Relaxed crystal structures

CdIn2Br4 (Pbam), relaxed in HSEsol:
{"group": "Pbam", "cell": {"a": 8.836, "b": 12.236, "c": 4.152}, "sites": [["Cd", "2a", 0, 0, 0], ["In", "4h", 0.0879, 0.3186, 0.5], ["Br", "4g", 0.1372, 0.8019, 0], ["Br", "4h", 0.1866, 0.0732, 0.5]]}

CuCd8In15Br32 (Cm), relaxed in HSEsol:
{"group": "Cm", "cell": {"a": 17.76, "b": 16.53, "c": 15.137, "beta": 125.81}, "sites": [["Cu", "2a", 0, 0, 0], ["Cd", "4b", 0.216, 0.3722, 0.7892], ["Cd", "4b", 0.2177, 0.3749, 0.2872], ["Cd", "4b", 0.2198, 0.1225, 0.2897], ["Cd", "4b", 0.2206, 0.1253, 0.7864], ["In", "2a", 0.0076, 0, 0.4622], ["In", "2a", 0.1188, 0, 0.949], ["In", "2a", 0.3338, 0, 0.6068], ["In", "2a", 0.4348, 0, 0.1127], ["In", "2a", 0.513, 0, 0.4687], ["In", "2a", 0.6121, 0, 0.9697], ["In", "2a", 0.827, 0, 0.604], ["In", "4b", 0.0135, 0.2492, 0.4684], ["In", "4b", 0.1024, 0.2506, 0.9703], ["In", "4b", 0.3305, 0.2502, 0.6047], ["In", "4b", 0.4192, 0.2557, 0.11], ["Br", "2a", 0.0894, 0, 0.7206], ["Br", "2a", 0.1656, 0, 0.366], ["Br", "2a", 0.2755, 0, 0.2152], ["Br", "2a", 0.3481, 0, 0.8604], ["Br", "2a", 0.59, 0, 0.7167], ["Br", "2a", 0.6579, 0, 0.3583], ["Br", "2a", 0.7758, 0, 0.2172], ["Br", "2a", 0.8427, 0, 0.8436], ["Br", "4b", 0.0474, 0.1255, 0.0958], ["Br", "4b", 0.0511, 0.3737, 0.0899], ["Br", "4b", 0.0877, 0.2469, 0.7144], ["Br", "4b", 0.1621, 0.2495, 0.3611], ["Br", "4b", 0.1849, 0.3735, 0.5897], ["Br", "4b", 0.1863, 0.1237, 0.588], ["Br", "4b", 0.2481, 0.1225, 0.9849], ["Br", "4b", 0.2488, 0.3736, 0.9863], ["Br", "4b", 0.2733, 0.2483, 0.2137], ["Br", "4b", 0.348, 0.2499, 0.8622], ["Br", "4b", 0.3845, 0.3754, 0.485], ["Br", "4b", 0.3877, 0.1259, 0.4876]]}

Cd7BeIn16Br32 (C2/m), relaxed in HSEsol:
{"group": "C2/m", "cell": {"a": 17.737, "b": 16.32, "c": 14.974, "beta": 125.93}, "sites": [["Cd", "2a", 0, 0, 0], ["Cd", "2b", 0, 0.5, 0], ["Cd", "2c", 0, 0, 0.5], ["Cd", "4g", 0, 0.25, 0], ["Cd", "4h", 0, 0.2556, 0.5], ["Be", "2d", 0, 0.5, 0.5], ["In", "8j", 0.1148, 0.1323, 0.3213], ["In", "8j", 0.1164, 0.3689, 0.3246], ["In", "8j", 0.2018, 0.3865, 0.816], ["In", "8j", 0.2062, 0.1191, 0.8205], ["Br", "4i", 0.0201, 0, 0.6933], ["Br", "4i", 0.1609, 0, 0.2063], ["Br", "4i", 0.336, 0, 0.7934], ["Br", "4i", 0.4842, 0, 0.331], ["Br", "8j", 0.0425, 0.2522, 0.7053], ["Br", "8j", 0.0557, 0.3757, 0.9241], ["Br", "8j", 0.0572, 0.126, 0.926], ["Br", "8j", 0.122, 0.3889, 0.5705], ["Br", "8j", 0.1294, 0.1273, 0.5724], ["Br", "8j", 0.174, 0.2491, 0.1943]]}

AgCd8In15Br32 (Cm), relaxed in HSEsol:
{"group": "Cm", "cell": {"a": 17.492, "b": 16.528, "c": 15.111, "beta": 125.04}, "sites": [["Ag", "2a", 0, 0, 0], ["Cd", "4b", 0.0583, 0.1233, 0.756], ["Cd", "4b", 0.0622, 0.3751, 0.2566], ["Cd", "4b", 0.0624, 0.3754, 0.7569], ["Cd", "4b", 0.0657, 0.1263, 0.258], ["In", "2a", 0.1783, 0, 0.5756], ["In", "2a", 0.2648, 0, 0.0752], ["In", "2a", 0.3636, 0, 0.4443], ["In", "2a", 0.4478, 0, 0.9401], ["In", "2a", 0.6792, 0, 0.5754], ["In", "2a", 0.772, 0, 0.0692], ["In", "2a", 0.8607, 0, 0.4381], ["In", "4b", 0.1805, 0.25, 0.5774], ["In", "4b", 0.2633, 0.2531, 0.07], ["In", "4b", 0.3602, 0.2501, 0.4378], ["In", "4b", 0.4443, 0.2486, 0.9337], ["Br", "2a", 0.0055, 0, 0.3268], ["Br", "2a", 0.1458, 0, 0.2115], ["Br", "2a", 0.1902, 0, 0.8294], ["Br", "2a", 0.4321, 0, 0.6878], ["Br", "2a", 0.5036, 0, 0.3294], ["Br", "2a", 0.6196, 0, 0.1833], ["Br", "2a", 0.6928, 0, 0.826], ["Br", "2a", 0.9277, 0, 0.6803], ["Br", "4b", 0.0035, 0.2483, 0.3271], ["Br", "4b", 0.0327, 0.125, 0.5602], ["Br", "4b", 0.0336, 0.3737, 0.5608], ["Br", "4b", 0.0831, 0.1216, 0.9517], ["Br", "4b", 0.0943, 0.3766, 0.9546], ["Br", "4b", 0.122, 0.2513, 0.1842], ["Br", "4b", 0.1916, 0.2479, 0.8305], ["Br", "4b", 0.2289, 0.3746, 0.4531], ["Br", "4b", 0.2314, 0.1268, 0.4581], ["Br", "4b", 0.394, 0.1249, 0.0612], ["Br", "4b", 0.4074, 0.3842, 0.0517], ["Br", "4b", 0.4315, 0.2499, 0.6848]]}

MgCd7In16Br32 (C2/m), relaxed in HSEsol:
{"group": "C2/m", "cell": {"a": 17.741, "b": 16.439, "c": 15.078, "beta": 125.94}, "sites": [["Mg", "2a", 0, 0, 0], ["Cd", "2b", 0, 0.5, 0], ["Cd", "2c", 0, 0, 0.5], ["Cd", "2d", 0, 0.5, 0.5], ["Cd", "4g", 0, 0.2483, 0], ["Cd", "4h", 0, 0.2501, 0.5], ["In", "8j", 0.114, 0.1314, 0.8201], ["In", "8j", 0.1136, 0.3682, 0.8192], ["In", "8j", 0.2041, 0.1167, 0.318], ["In", "8j", 0.2057, 0.3812, 0.3189], ["Br", "4i", 0.0189, 0, 0.1871], ["Br", "4i", 0.1628, 0, 0.7052], ["Br", "4i", 0.3383, 0, 0.295], ["Br", "4i", 0.4795, 0, 0.807], ["Br", "8j", 0.0424, 0.2492, 0.2046], ["Br", "8j", 0.0569, 0.1252, 0.4266], ["Br", "8j", 0.0573, 0.3745, 0.427], ["Br", "8j", 0.1274, 0.1198, 0.0721], ["Br", "8j", 0.1297, 0.3744, 0.0724], ["Br", "8j", 0.173, 0.2506, 0.6934]]}

HgCd7In16Br32 (C2/m), relaxed in HSEsol:
{"group": "C2/m", "cell": {"a": 17.693, "b": 16.595, "c": 15.064, "beta": 125.75}, "sites": [["Hg", "2a", 0, 0, 0], ["Cd", "2b", 0, 0.5, 0], ["Cd", "2c", 0, 0, 0.5], ["Cd", "2d", 0, 0.5, 0.5], ["Cd", "4g", 0, 0.2508, 0], ["Cd", "4h", 0, 0.2495, 0.5], ["In", "8j", 0.1144, 0.1194, 0.8185], ["In", "8j", 0.1142, 0.3806, 0.8189], ["In", "8j", 0.2035, 0.3697, 0.3184], ["In", "8j", 0.2057, 0.1322, 0.3182], ["Br", "4i", 0.0416, 0, 0.2018], ["Br", "4i", 0.1721, 0, 0.6931], ["Br", "4i", 0.3277, 0, 0.3067], ["Br", "4i", 0.4596, 0, 0.7959], ["Br", "8j", 0.0211, 0.2505, 0.1939], ["Br", "8j", 0.057, 0.1241, 0.4266], ["Br", "8j", 0.0569, 0.3752, 0.4273], ["Br", "8j", 0.1299, 0.3755, 0.0727], ["Br", "8j", 0.1322, 0.1295, 0.0741], ["Br", "8j", 0.1623, 0.249, 0.7032]]}

Cd7ZnIn16Br32 (C2/m), relaxed in HSEsol:
{"group": "C2/m", "cell": {"a": 17.741, "b": 16.4, "c": 15.045, "beta": 125.95}, "sites": [["Cd", "2a", 0, 0, 0], ["Cd", "2b", 0, 0.5, 0], ["Cd", "2c", 0, 0, 0.5], ["Cd", "4g", 0, 0.25, 0], ["Cd", "4h", 0, 0.2531, 0.5], ["Zn", "2d", 0, 0.5, 0.5], ["In", "8j", 0.1142, 0.1321, 0.3198], ["In", "8j", 0.1153, 0.3684, 0.3215], ["In", "8j", 0.2032, 0.3843, 0.8176], ["In", "8j", 0.2055, 0.1188, 0.8194], ["Br", "4i", 0.0202, 0, 0.6929], ["Br", "4i", 0.1614, 0, 0.2055], ["Br", "4i", 0.3368, 0, 0.7941], ["Br", "4i", 0.4826, 0, 0.3183], ["Br", "8j", 0.0426, 0.2512, 0.705], ["Br", "8j", 0.0564, 0.3751, 0.9257], ["Br", "8j", 0.0572, 0.1257, 0.9266], ["Br", "8j", 0.1261, 0.3826, 0.5719], ["Br", "8j", 0.1296, 0.1261, 0.5725], ["Br", "8j", 0.1734, 0.2493, 0.1935]]}
